Relaxed structures: P63/mmc Mg(0001) on Cmcm SrSn(010)

16 cells of Mg(0001) on 6 of SrSn(010), with [10-10] along [201]; the film is strained by +2.0% and −1.8% in the plane and +0.1% along its normal. The learned potential PET-MAD placed the film on the substrate, for up to three pairs of terminations. DFT then relaxed up to 6 Å on each side of the interface, with the rest of the substrate held and the rest of the film rigid, and the same atoms of each slab alone.

The interface (Mg80Sn24Sr24), relaxed in r2SCAN+rVV10:
128
Lattice="4.4996 10.1416 0 -13.4987 0 0 0 0 35.84" pbc="T T F"
Sr -7.873 2.539 6.671
Sr -3.373 2.539 6.671
Sr 1.127 2.539 6.671
Sr -7.873 7.61 6.671
Sr -3.373 7.61 6.671
Sr 1.127 7.61 6.671
Sn -10.124 0.001 7.182
Sn -5.625 0.001 7.182
Sn -1.125 0.001 7.182
Sn -10.124 5.072 7.182
Sn -5.625 5.072 7.182
Sn -1.125 5.072 7.182
Sn -12.373 0.001 9.138
Sn -7.873 0.001 9.138
Sn -3.374 0.001 9.138
Sn -7.873 5.072 9.138
Sn -3.374 5.072 9.138
Sn 1.126 5.072 9.138
Sr -10.125 2.537 9.846
Sr -5.625 2.537 9.846
Sr -1.126 2.537 9.846
Sr -5.625 7.607 9.846
Sr -1.126 7.607 9.846
Sr 3.374 7.607 9.846
Sr -12.373 0.018 12.575
Sr -7.86 0.021 12.602
Sr -3.381 0.034 12.598
Sr -7.863 5.046 12.583
Sr -3.383 5.05 12.605
Sr 1.121 5.062 12.575
Sn -10.109 2.536 13.207
Sn -1.151 2.543 13.233
Sn -10.118 7.611 13.165
Sn -5.632 7.598 13.19
Sn -1.113 7.616 13.21
Sn -5.617 2.541 13.289
Sn -12.367 2.543 15.122
Sn -7.899 7.59 15.113
Sn -3.384 7.602 15.084
Sn 1.172 7.633 15.108
Sn -7.904 2.518 15.216
Sn -3.356 2.553 15.278
Sr -1.047 0.008 15.792
Sr -10.173 5.077 15.769
Sr -1.078 5.117 15.812
Sr -5.648 10.105 15.79
Sr -5.673 5.079 15.879
Sr -1.121 10.124 15.885
Mg -3.441 7.443 18.197
Mg 1.791 7.977 18.303
Mg -8.485 3.622 18.622
Mg -8.763 6.841 18.599
Mg -2.952 1.05 18.683
Mg -0.385 2.939 18.742
Mg -3.209 4.247 18.702
Mg -8.208 0.449 18.844
Mg -11.058 1.74 18.815
Mg -5.707 2.371 18.849
Mg 2.123 4.881 18.992
Mg -0.683 6.157 19.045
Mg -6.235 8.68 18.968
Mg -9.087 9.933 19.043
Mg -5.959 5.568 19.149
Mg -0.924 9.275 19.119
Mg -7.536 2.116 21.423
Mg -2.2 2.715 21.385
Mg 2.875 6.573 21.426
Mg -10.068 0.223 21.506
Mg -4.728 0.852 21.523
Mg 0.625 1.486 21.489
Mg -10.332 3.373 21.479
Mg -4.996 3.986 21.534
Mg 0.318 4.605 21.529
Mg -7.858 5.265 21.486
Mg -2.521 5.902 21.459
Mg 0.078 7.785 21.545
Mg -8.093 8.408 21.491
Mg -2.789 9.043 21.481
Mg 2.545 9.694 21.455
Mg -5.268 7.199 21.563
Mg -8.262 0.456 24.086
Mg -2.919 1.09 24.086
Mg -11.074 1.724 24.086
Mg -5.731 2.358 24.086
Mg -0.388 2.992 24.086
Mg -8.543 3.626 24.086
Mg -3.2 4.26 24.086
Mg 2.143 4.893 24.086
Mg -6.012 5.527 24.086
Mg -0.669 6.161 24.086
Mg -8.824 6.795 24.086
Mg -3.481 7.429 24.086
Mg 1.862 8.063 24.086
Mg -6.293 8.696 24.086
Mg -0.95 9.33 24.086
Mg 4.393 9.964 24.086
Mg -10.069 0.202 26.68
Mg -4.726 0.836 26.68
Mg 0.617 1.47 26.68
Mg -7.538 2.104 26.68
Mg -2.195 2.738 26.68
Mg -10.351 3.372 26.68
Mg -5.007 4.005 26.68
Mg 0.336 4.639 26.68
Mg -7.819 5.273 26.68
Mg -2.476 5.907 26.68
Mg 2.867 6.541 26.68
Mg -5.288 7.175 26.68
Mg 0.055 7.808 26.68
Mg -8.101 8.442 26.68
Mg -2.757 9.076 26.68
Mg 2.586 9.71 26.68
Mg -8.261 0.456 29.295
Mg -2.918 1.089 29.295
Mg -11.073 1.723 29.295
Mg -5.73 2.357 29.295
Mg -0.387 2.991 29.295
Mg -8.542 3.625 29.295
Mg -3.199 4.259 29.295
Mg 2.144 4.893 29.295
Mg -6.011 5.526 29.295
Mg -0.668 6.16 29.295
Mg -8.824 6.794 29.295
Mg -3.48 7.428 29.295
Mg 1.863 8.062 29.295
Mg -6.293 8.696 29.295
Mg -0.949 9.329 29.295
Mg 4.394 9.963 29.295

The strained slab of P63/mmc Mg(0001) alone (Mg80), relaxed in r2SCAN+rVV10:
80
Lattice="4.4996 10.1416 0 -13.4987 0 0 0 0 24" pbc="T T F"
Mg -8.269 0.453 6.794
Mg -2.924 1.087 6.797
Mg -11.081 1.72 6.795
Mg -5.737 2.354 6.797
Mg -0.393 2.989 6.797
Mg -8.55 3.622 6.796
Mg -3.206 4.256 6.796
Mg 2.138 4.891 6.793
Mg -6.019 5.523 6.801
Mg -0.675 6.158 6.797
Mg -8.831 6.791 6.794
Mg -3.489 7.426 6.796
Mg 1.857 8.059 6.791
Mg -6.3 8.693 6.793
Mg -0.956 9.327 6.801
Mg 4.387 9.961 6.795
Mg -10.082 0.194 9.41
Mg -4.738 0.829 9.412
Mg 0.604 1.461 9.41
Mg -7.551 2.095 9.411
Mg -2.208 2.731 9.412
Mg -10.364 3.364 9.41
Mg -5.02 3.999 9.41
Mg 0.323 4.631 9.411
Mg -7.832 5.265 9.41
Mg -2.488 5.899 9.41
Mg 2.853 6.531 9.411
Mg -5.302 7.167 9.41
Mg 0.042 7.802 9.41
Mg -8.115 8.434 9.409
Mg -2.77 9.069 9.41
Mg 2.574 9.703 9.411
Mg -8.267 0.455 12
Mg -2.924 1.089 12
Mg -11.079 1.723 12
Mg -5.736 2.357 12
Mg -0.393 2.991 12
Mg -8.548 3.625 12
Mg -3.205 4.258 12
Mg 2.138 4.892 12
Mg -6.017 5.526 12
Mg -0.674 6.16 12
Mg -8.829 6.794 12
Mg -3.486 7.428 12
Mg 1.857 8.062 12
Mg -6.298 8.695 12
Mg -0.955 9.329 12
Mg 4.388 9.963 12
Mg -10.074 0.201 14.594
Mg -4.731 0.835 14.594
Mg 0.612 1.469 14.594
Mg -7.543 2.103 14.594
Mg -2.2 2.736 14.594
Mg -10.355 3.37 14.594
Mg -5.012 4.004 14.594
Mg 0.331 4.638 14.594
Mg -7.824 5.272 14.594
Mg -2.481 5.906 14.594
Mg 2.862 6.54 14.594
Mg -5.293 7.173 14.594
Mg 0.05 7.807 14.594
Mg -8.105 8.441 14.594
Mg -2.762 9.075 14.594
Mg 2.581 9.709 14.594
Mg -8.266 0.454 17.209
Mg -2.923 1.088 17.209
Mg -11.078 1.722 17.209
Mg -5.735 2.356 17.209
Mg -0.392 2.99 17.209
Mg -8.547 3.624 17.209
Mg -3.204 4.258 17.209
Mg 2.139 4.891 17.209
Mg -6.016 5.525 17.209
Mg -0.673 6.159 17.209
Mg -8.829 6.793 17.209
Mg -3.485 7.427 17.209
Mg 1.858 8.061 17.209
Mg -6.297 8.694 17.209
Mg -0.954 9.328 17.209
Mg 4.389 9.962 17.209
